Relaxed structures: Im-3m V(110) on Pm-3m CoGa(110)

2 cells of V(110) on 1 of CoGa(110), with [001] along [001]; the film is strained by −4.8% and −4.8% in the plane and +6.2% along its normal. The learned potential PET-MAD placed the film on the substrate, for up to three pairs of terminations. DFT then relaxed up to 6 Å on each side of the interface, with the rest of the substrate held and the rest of the film rigid, and the same atoms of each slab alone.

The interface (Co6Ga6V12), relaxed in r2SCAN+rVV10:
24
Lattice="2.8358 0 0 0 4.0104 0 0 0 38.4" pbc="T T F"
Ga 1.416 0.001 7.565
Co 2.835 2.005 7.851
Ga 1.417 2.003 9.74
Co 2.835 4.008 9.774
Ga 1.417 0 11.732
Co 0.001 2.005 11.754
Ga 1.418 2.004 13.739
Co 0 4.009 13.747
Co 0.001 2.004 15.738
Ga 1.419 4.009 15.753
Ga 1.419 2.003 17.774
Co 0.001 4.008 17.771
V 1.419 4.008 19.827
V 0.001 2.003 19.959
V 1.419 2.003 22.121
V 0.002 4.008 22.081
V 0.002 2.003 24.313
V 1.42 4.008 24.351
V 1.42 2.003 26.582
V 0.002 4.008 26.582
V 0.001 2.002 28.812
V 1.419 4.008 28.812
V 1.414 1.997 30.93
V 2.832 4.002 30.93

The strained slab of Im-3m V(110) alone (V12), relaxed in r2SCAN+rVV10:
12
Lattice="2.8358 0 0 0 4.0104 0 0 0 24" pbc="T T F"
V 0.001 2.004 6.483
V 1.419 4.01 6.483
V 1.42 2.005 8.649
V 0.002 4.01 8.649
V 1.42 0 10.863
V 0.002 2.005 10.863
V 0.002 0 13.112
V 1.42 2.005 13.112
V 1.419 0 15.342
V 0.001 2.005 15.342
V 1.414 2 17.46
V 2.832 4.005 17.46
